Relaxed structures: Fm-3m Rh(100) on C2/m Ga2O3(100)

5 cells of Rh(100) on 2 of Ga2O3(100), with [031] along [001]; the film is strained by +1.3% and −3.2% in the plane and +1.0% along its normal. The learned potential PET-MAD placed the film on the substrate, for up to three pairs of terminations. DFT then relaxed up to 6 Å on each side of the interface, with the rest of the substrate held and the rest of the film rigid, and the same atoms of each slab alone.

The interface (Ga32O48Rh35), relaxed in r2SCAN+rVV10:
115
Lattice="0 5.807 0 -6.0793 0 0 0 0 50.4" pbc="T T F"
O -4.562 1.219 7.494
O -1.522 1.219 7.494
O -4.56 4.522 7.513
O -1.52 4.522 7.513
Ga -3.042 5.777 7.771
Ga -0.002 5.777 7.771
Ga -4.56 2.866 8.372
Ga -1.52 2.866 8.372
O -3.04 2.854 9.434
O 0 2.854 9.434
O -3.04 5.8 9.662
O 0 5.8 9.662
Ga -4.559 5.769 10.677
Ga -1.52 5.769 10.677
Ga -3.042 2.958 11.383
Ga -0.002 2.958 11.383
O -4.561 4.153 11.518
O -1.522 4.153 11.518
O -4.561 1.573 11.587
O -1.521 1.573 11.587
O -3.04 2.749 13.406
O 0 2.749 13.406
O -3.04 0.141 13.494
O 0 0.141 13.494
Ga -4.559 1.353 13.574
Ga -1.52 1.353 13.574
Ga -3.04 4.341 14.382
Ga 0 4.341 14.382
O -4.559 4.299 15.421
O -1.52 4.299 15.421
O -4.559 1.485 15.504
O -1.52 1.485 15.504
Ga -3.04 1.442 16.543
Ga 0 1.442 16.543
Ga -4.559 4.431 17.351
Ga -1.52 4.431 17.351
O -3.04 5.643 17.431
O 0 5.643 17.431
O -3.04 3.035 17.519
O 0 3.035 17.519
O -4.559 4.206 19.347
O -1.52 4.206 19.347
O -4.559 1.599 19.435
O -1.52 1.599 19.435
Ga -3.04 2.811 19.515
Ga 0 2.811 19.515
Ga -4.559 5.799 20.323
Ga -1.52 5.799 20.323
O -3.04 2.943 21.446
O 0 2.943 21.446
O -3.04 5.756 21.362
O 0 5.756 21.362
Ga -4.559 2.9 22.485
Ga -1.52 2.9 22.485
Ga -3.04 0.081 23.292
Ga 0 0.081 23.292
O -4.559 1.293 23.372
O -1.52 1.293 23.372
O -4.559 4.492 23.46
O -1.52 4.492 23.46
O -6.075 5.667 25.286
O -3.041 5.668 25.286
O -6.076 3.045 25.364
O -3.042 3.047 25.369
Ga -4.559 4.258 25.441
Ga -1.519 4.254 25.439
Ga -6.071 1.448 26.27
Ga -3.045 1.448 26.272
O -4.559 1.43 27.325
O -1.517 1.43 27.299
O -1.517 4.387 27.35
O -4.559 4.387 27.359
Ga -3.035 4.34 28.379
Ga -0.001 4.389 28.382
Ga -1.519 1.46 29.234
O -0.039 0.173 29.332
Ga -4.557 1.46 29.284
O -2.998 2.737 29.296
O -3.051 0.078 29.388
O -6.06 2.831 29.364
Rh -5.73 3.746 31.537
Rh -3.317 5.003 31.529
Rh -0.837 0.31 31.554
Rh -2.125 2.629 31.569
Rh -4.524 1.47 31.771
Rh -2.66 0.89 33.457
Rh -0.306 2.053 33.456
Rh -3.899 3.261 33.457
Rh -1.482 4.378 33.459
Rh -5.144 5.492 33.463
Rh -0.868 0.31 35.361
Rh -4.524 1.472 35.361
Rh -2.098 2.634 35.36
Rh -5.744 3.786 35.359
Rh -3.301 4.965 35.358
Rh -2.699 0.891 37.278
Rh -0.268 2.053 37.278
Rh -3.915 3.214 37.278
Rh -1.483 4.375 37.278
Rh -5.131 5.537 37.278
Rh -0.873 0.31 39.191
Rh -4.521 1.472 39.191
Rh -2.089 2.633 39.191
Rh -5.737 3.795 39.191
Rh -3.305 4.956 39.191
Rh -2.696 0.89 41.096
Rh -0.265 2.051 41.096
Rh -3.912 3.213 41.096
Rh -1.48 4.374 41.096
Rh -5.128 5.535 41.096
Rh -0.869 0.309 42.93
Rh -4.517 1.471 42.93
Rh -2.085 2.632 42.93
Rh -5.733 3.793 42.93
Rh -3.301 4.955 42.93

The strained slab of Fm-3m Rh(100) alone (Rh35), relaxed in r2SCAN+rVV10:
35
Lattice="0 5.807 0 -6.0793 0 0 0 0 25.6" pbc="T T F"
Rh -0.863 0.331 7.148
Rh -4.512 1.492 7.147
Rh -2.08 2.653 7.147
Rh -5.727 3.815 7.148
Rh -3.296 4.976 7.147
Rh -2.691 0.911 8.983
Rh -0.26 2.073 8.984
Rh -3.907 3.234 8.984
Rh -1.475 4.396 8.983
Rh -5.123 5.557 8.984
Rh -0.87 0.332 10.892
Rh -4.517 1.493 10.891
Rh -2.085 2.655 10.892
Rh -5.733 3.816 10.892
Rh -3.301 4.978 10.891
Rh -2.693 0.913 12.801
Rh -0.262 2.074 12.801
Rh -3.909 3.236 12.801
Rh -1.478 4.397 12.801
Rh -5.125 5.558 12.801
Rh -0.867 0.332 14.713
Rh -4.515 1.493 14.713
Rh -2.083 2.655 14.713
Rh -5.731 3.816 14.713
Rh -3.299 4.977 14.713
Rh -2.69 0.911 16.619
Rh -0.259 2.073 16.619
Rh -3.906 3.234 16.619
Rh -1.475 4.396 16.619
Rh -5.122 5.557 16.619
Rh -0.863 0.331 18.453
Rh -4.511 1.492 18.453
Rh -2.079 2.653 18.453
Rh -5.727 3.815 18.453
Rh -3.295 4.976 18.453
